Relaxed structures: P-4m2 InGaP2(100) [zincblende (110)] on Pnnm CaCl2(110)

3 cells of InGaP2(100) on 2 of CaCl2(110), with [010] along [001]; the film is strained by +4.7% and +4.0% in the plane and −2.3% along its normal. The learned potential PET-MAD placed the film on the substrate, for up to three pairs of terminations. DFT then relaxed up to 6 Å on each side of the interface, with the rest of the substrate held and the rest of the film rigid, and the same atoms of each slab alone.

The interface (20 Ca, 40 Cl, 18 Ga, 18 In and 36 P atoms), relaxed in r2SCAN+rVV10:
132
Lattice="4.1424 0 0 0 17.9288 0 0 0 57.6" pbc="T T F"
Cl 4.141 4.214 6.75
Cl 4.141 13.178 6.75
Cl 2.07 0.99 7.888
Cl 2.07 9.954 7.888
Ca 2.069 3.805 8.366
Ca 2.069 12.769 8.366
Ca 4.14 8.3 8.548
Ca 4.14 17.264 8.548
Cl 2.072 6.577 8.841
Cl 2.072 15.541 8.841
Cl 4.141 3.454 10.219
Cl 4.141 12.418 10.219
Cl 0 8.745 11.171
Cl 0 17.71 11.171
Cl 2.071 5.679 12.642
Cl 2.071 14.643 12.642
Ca 0 3.914 12.922
Ca 2.071 8.396 12.922
Ca 0 12.879 12.922
Ca 2.071 17.361 12.922
Cl 2.071 2.15 13.201
Cl 2.071 11.114 13.201
Cl 0 8.192 14.697
Cl 0 17.156 14.697
Cl 0 4.308 15.625
Cl 0 13.273 15.625
Cl 2.071 1.386 17.121
Cl 2.071 10.351 17.121
Ca 2.071 4.104 17.4
Ca 0 8.586 17.4
Ca 2.071 13.068 17.4
Ca 0 17.55 17.4
Cl 2.071 6.821 17.68
Cl 2.071 15.785 17.68
Cl 0 3.899 19.175
Cl 0 12.863 19.175
Cl 0 0.015 20.103
Cl 0 8.98 20.103
Cl 2.071 6.058 21.599
Cl 2.071 15.022 21.599
Ca 0 4.293 21.878
Ca 2.071 8.775 21.878
Ca 0 13.257 21.878
Ca 2.071 17.739 21.878
Cl 2.071 2.528 22.158
Cl 2.071 11.493 22.158
Cl 0.026 17.342 23.522
Cl 3.985 8.531 23.808
Cl 0.129 13.749 24.458
Cl 0.294 4.667 24.936
Cl 2.232 1.499 25.329
Cl 1.325 10.925 25.809
Cl 2.136 16.119 26.049
Ca 2.258 13.488 26.146
Ca 0.081 17.862 26.226
Ca 3.347 9.349 26.529
Ca 2.416 3.826 26.566
Cl 1.203 7.759 27.444
Cl 0.426 2.345 27.914
Cl 0.275 13.946 27.909
P 2.906 11.085 29.119
P 2.957 5.245 29.159
P 3.042 17.357 29.202
Ga 0.906 6.42 29.6
Ga 0.795 12.296 29.615
Ga 0.947 0.552 29.78
In 2.999 15.579 31.096
In 3.011 3.685 31.212
In 2.912 9.586 31.192
P 0.849 8.04 31.313
P 0.918 13.986 31.292
P 0.944 2.171 31.447
P 2.962 5.305 33.214
P 2.971 11.246 33.184
Ga 0.908 12.602 33.246
P 2.98 17.198 33.165
Ga 0.914 0.623 33.277
Ga 0.883 6.624 33.256
P 0.899 2.061 35.177
In 2.969 3.635 35.177
P 0.899 8.037 35.177
In 2.969 9.611 35.177
P 0.899 14.013 35.177
In 2.969 15.588 35.177
Ga 0.897 0.657 37.124
P 2.97 5.302 37.124
Ga 0.897 6.634 37.124
P 2.97 11.278 37.124
Ga 0.897 12.61 37.124
P 2.97 17.254 37.124
P 0.899 2.061 39.071
In 2.969 3.635 39.071
P 0.899 8.037 39.071
In 2.969 9.611 39.071
P 0.899 14.013 39.071
In 2.969 15.588 39.071
Ga 0.897 0.657 41.018
P 2.97 5.302 41.019
Ga 0.897 6.634 41.018
P 2.97 11.278 41.019
Ga 0.897 12.61 41.018
P 2.97 17.254 41.019
P 0.899 2.061 42.965
In 2.969 3.635 42.966
P 0.899 8.037 42.965
In 2.969 9.611 42.966
P 0.899 14.013 42.965
In 2.969 15.588 42.966
Ga 0.897 0.657 44.913
P 2.97 5.302 44.913
Ga 0.897 6.634 44.913
P 2.97 11.278 44.913
Ga 0.897 12.61 44.913
P 2.97 17.254 44.913
In 2.975 3.626 46.835
In 2.975 9.602 46.835
In 2.975 15.578 46.835
P 0.904 2.035 46.863
P 0.904 8.012 46.863
P 0.904 13.988 46.863
Ga 0.908 0.638 48.85
P 2.98 5.286 48.849
Ga 0.908 6.614 48.85
P 2.98 11.262 48.849
Ga 0.908 12.591 48.85
P 2.98 17.238 48.849
In 2.976 3.224 50.313
In 2.976 9.201 50.313
In 2.976 15.177 50.313
P 0.907 1.911 50.866
P 0.907 7.887 50.866
P 0.907 13.864 50.866

The strained slab of P-4m2 InGaP2(100) [zincblende (110)] alone (18 Ga, 18 In and 36 P atoms), relaxed in r2SCAN+rVV10:
72
Lattice="4.1424 0 0 0 17.9288 0 0 0 35.84" pbc="T T F"
P 2.958 5.227 7.052
P 2.958 11.204 7.052
P 2.957 17.18 7.052
Ga 0.886 0.275 7.729
Ga 0.887 6.251 7.729
Ga 0.887 12.228 7.729
In 2.959 3.642 9.084
In 2.959 9.619 9.083
In 2.958 15.595 9.084
P 0.888 2.096 9.227
P 0.888 8.073 9.228
P 0.888 14.049 9.227
P 2.96 5.276 11.112
P 2.96 11.252 11.112
P 2.96 17.228 11.112
Ga 0.889 0.645 11.169
Ga 0.889 6.621 11.168
Ga 0.889 12.598 11.168
P 0.888 2.063 13.09
In 2.957 3.638 13.09
P 0.888 8.04 13.09
In 2.957 9.614 13.09
P 0.888 14.016 13.09
In 2.957 15.591 13.09
Ga 0.885 0.66 15.037
P 2.959 5.304 15.037
Ga 0.885 6.636 15.037
P 2.959 11.281 15.037
Ga 0.885 12.613 15.037
P 2.959 17.257 15.037
P 0.888 2.063 16.984
In 2.957 3.638 16.984
P 0.888 8.04 16.984
In 2.957 9.614 16.984
P 0.888 14.016 16.984
In 2.957 15.591 16.984
Ga 0.885 0.66 18.931
P 2.959 5.304 18.931
Ga 0.885 6.636 18.931
P 2.959 11.281 18.931
Ga 0.885 12.613 18.931
P 2.959 17.257 18.931
P 0.888 2.063 20.878
In 2.957 3.638 20.878
P 0.888 8.04 20.878
In 2.957 9.614 20.878
P 0.888 14.016 20.878
In 2.957 15.591 20.878
Ga 0.885 0.66 22.825
P 2.959 5.304 22.825
Ga 0.885 6.636 22.825
P 2.959 11.281 22.825
Ga 0.885 12.613 22.825
P 2.959 17.257 22.825
In 2.963 3.628 24.748
In 2.963 9.605 24.748
In 2.963 15.581 24.748
P 0.893 2.038 24.776
P 0.893 8.014 24.776
P 0.893 13.991 24.776
Ga 0.897 0.641 26.763
P 2.968 5.288 26.761
Ga 0.897 6.617 26.763
P 2.968 11.265 26.761
Ga 0.897 12.593 26.763
P 2.968 17.241 26.761
In 2.964 3.227 28.226
In 2.964 9.203 28.226
In 2.964 15.18 28.226
P 0.895 1.914 28.778
P 0.895 7.89 28.778
P 0.895 13.866 28.778

The interface (20 Ca, 40 Cl, 18 Ga, 18 In and 36 P atoms), relaxed in r2SCAN+rVV10:
132
Lattice="4.1424 0 0 0 17.9288 0 0 0 57.6" pbc="T T F"
Cl 4.141 4.214 6.609
Cl 4.141 13.178 6.609
Cl 2.07 0.99 7.747
Cl 2.07 9.954 7.747
Ca 2.069 3.805 8.225
Ca 2.069 12.769 8.225
Ca 4.14 8.3 8.407
Ca 4.14 17.264 8.407
Cl 2.072 6.577 8.7
Cl 2.072 15.541 8.7
Cl 4.141 3.454 10.078
Cl 4.141 12.418 10.078
Cl 0 8.745 11.031
Cl 0 17.71 11.031
Cl 2.071 5.679 12.501
Cl 2.071 14.643 12.501
Ca 0 3.914 12.781
Ca 2.071 8.396 12.781
Ca 0 12.879 12.781
Ca 2.071 17.361 12.781
Cl 2.071 2.15 13.061
Cl 2.071 11.114 13.061
Cl 0 8.192 14.556
Cl 0 17.156 14.556
Cl 0 4.308 15.484
Cl 0 13.273 15.484
Cl 2.071 1.386 16.98
Cl 2.071 10.351 16.98
Ca 2.071 4.104 17.259
Ca 0 8.586 17.259
Ca 2.071 13.068 17.259
Ca 0 17.55 17.259
Cl 2.071 6.821 17.539
Cl 2.071 15.785 17.539
Cl 0 3.899 19.034
Cl 0 12.863 19.034
Cl 0 0.015 19.962
Cl 0 8.98 19.962
Cl 2.071 6.058 21.458
Cl 2.071 15.022 21.458
Ca 0 4.293 21.737
Ca 2.071 8.775 21.737
Ca 0 13.257 21.737
Ca 2.071 17.739 21.737
Cl 2.071 2.528 22.017
Cl 2.071 11.493 22.017
Cl 0.016 17.338 23.39
Cl 4.037 8.613 23.655
Cl 0.047 13.764 24.308
Cl 0.212 4.689 24.892
Cl 2.188 1.605 25.159
Cl 1.555 10.955 25.814
Ca 0.043 0.058 26.047
Ca 2.145 13.62 25.992
Cl 2.086 16.26 26.084
Ca 3.583 9.329 26.453
Ca 2.335 3.876 26.552
Cl 1.465 7.628 27.146
Cl 0.116 13.847 27.733
Cl 0.319 2.292 27.758
P 3.061 5.072 29.299
P 3.108 10.85 29.274
P 3.224 17.099 29.322
In 1.004 6.489 29.648
In 1.021 12.296 29.681
In 1.145 0.526 29.834
Ga 3.185 15.677 31.227
Ga 3.137 3.776 31.311
P 1.005 8.362 31.335
Ga 3.079 9.675 31.31
P 1.108 14.306 31.265
P 1.081 2.476 31.397
P 3.132 17.057 33.25
In 1.058 0.717 33.31
P 3.128 5.154 33.289
In 1.049 6.699 33.305
P 3.116 11.103 33.266
In 1.052 12.693 33.283
P 1.052 2.403 35.23
Ga 3.121 3.736 35.23
P 1.052 8.38 35.23
Ga 3.121 9.712 35.23
P 1.052 14.356 35.23
Ga 3.121 15.688 35.23
In 1.05 0.737 37.177
P 3.123 5.139 37.177
In 1.05 6.713 37.177
P 3.123 11.115 37.177
In 1.05 12.69 37.177
P 3.123 17.091 37.177
P 1.052 2.403 39.124
Ga 3.121 3.736 39.124
P 1.052 8.38 39.124
Ga 3.121 9.712 39.124
P 1.052 14.356 39.124
Ga 3.121 15.688 39.124
In 1.05 0.737 41.071
P 3.123 5.139 41.071
In 1.05 6.713 41.071
P 3.123 11.115 41.071
In 1.05 12.69 41.071
P 3.123 17.091 41.071
P 1.052 2.403 43.018
Ga 3.121 3.736 43.018
P 1.052 8.38 43.018
Ga 3.121 9.712 43.018
P 1.052 14.356 43.018
Ga 3.121 15.688 43.018
In 1.05 0.737 44.965
P 3.123 5.139 44.965
In 1.05 6.713 44.965
P 3.123 11.115 44.965
In 1.05 12.69 44.965
P 3.123 17.091 44.965
P 1.057 2.37 46.942
Ga 3.126 3.716 46.884
P 1.057 8.346 46.942
Ga 3.126 9.692 46.884
P 1.057 14.322 46.942
Ga 3.126 15.668 46.884
P 3.131 5.165 48.822
P 3.131 11.141 48.822
P 3.131 17.117 48.822
In 1.061 0.732 48.962
In 1.061 6.708 48.962
In 1.061 12.684 48.962
Ga 3.129 3.363 50.336
Ga 3.129 9.34 50.336
Ga 3.129 15.316 50.336
P 1.06 2.323 50.994
P 1.06 8.299 50.994
P 1.06 14.275 50.994

The strained slab of P-4m2 InGaP2(100) [zincblende (110)] alone (18 Ga, 18 In and 36 P atoms), relaxed in r2SCAN+rVV10:
72
Lattice="4.1424 0 0 0 17.9288 0 0 0 35.84" pbc="T T F"
P 3.104 5.022 7.066
P 3.104 10.998 7.066
P 3.104 16.975 7.066
In 1.033 0.361 7.612
In 1.033 6.337 7.612
In 1.033 12.313 7.612
P 1.036 2.425 9.071
Ga 3.107 3.76 9.072
P 1.036 8.401 9.071
Ga 3.107 9.736 9.072
P 1.036 14.377 9.071
Ga 3.107 15.713 9.072
In 1.036 0.754 11.075
P 3.107 5.145 11.067
In 1.036 6.731 11.075
P 3.107 11.121 11.067
In 1.036 12.707 11.076
P 3.107 17.098 11.067
P 1.037 2.425 13.014
Ga 3.106 3.757 13.013
P 1.037 8.402 13.014
Ga 3.106 9.734 13.013
P 1.037 14.378 13.014
Ga 3.106 15.71 13.013
In 1.035 0.759 14.961
P 3.108 5.161 14.961
In 1.035 6.735 14.961
P 3.108 11.137 14.961
In 1.035 12.711 14.961
P 3.108 17.113 14.961
P 1.037 2.425 16.908
Ga 3.106 3.757 16.907
P 1.037 8.402 16.908
Ga 3.106 9.734 16.907
P 1.037 14.378 16.908
Ga 3.106 15.71 16.907
In 1.035 0.759 18.855
P 3.108 5.161 18.855
In 1.035 6.735 18.855
P 3.108 11.137 18.855
In 1.035 12.711 18.855
P 3.108 17.113 18.855
P 1.037 2.425 20.802
Ga 3.106 3.757 20.802
P 1.037 8.402 20.802
Ga 3.106 9.734 20.802
P 1.037 14.378 20.802
Ga 3.106 15.71 20.802
In 1.035 0.759 22.749
P 3.108 5.161 22.749
In 1.035 6.735 22.749
P 3.108 11.137 22.749
In 1.035 12.711 22.749
P 3.108 17.113 22.749
P 1.042 2.392 24.726
Ga 3.112 3.738 24.668
P 1.042 8.368 24.726
Ga 3.112 9.714 24.668
P 1.042 14.344 24.726
Ga 3.112 15.69 24.668
P 3.116 5.186 26.606
P 3.116 11.163 26.606
P 3.116 17.139 26.606
In 1.047 0.754 26.746
In 1.047 6.73 26.746
In 1.047 12.706 26.746
Ga 3.114 3.385 28.12
Ga 3.114 9.361 28.12
Ga 3.114 15.338 28.12
P 1.046 2.345 28.778
P 1.046 8.321 28.778
P 1.046 14.297 28.778
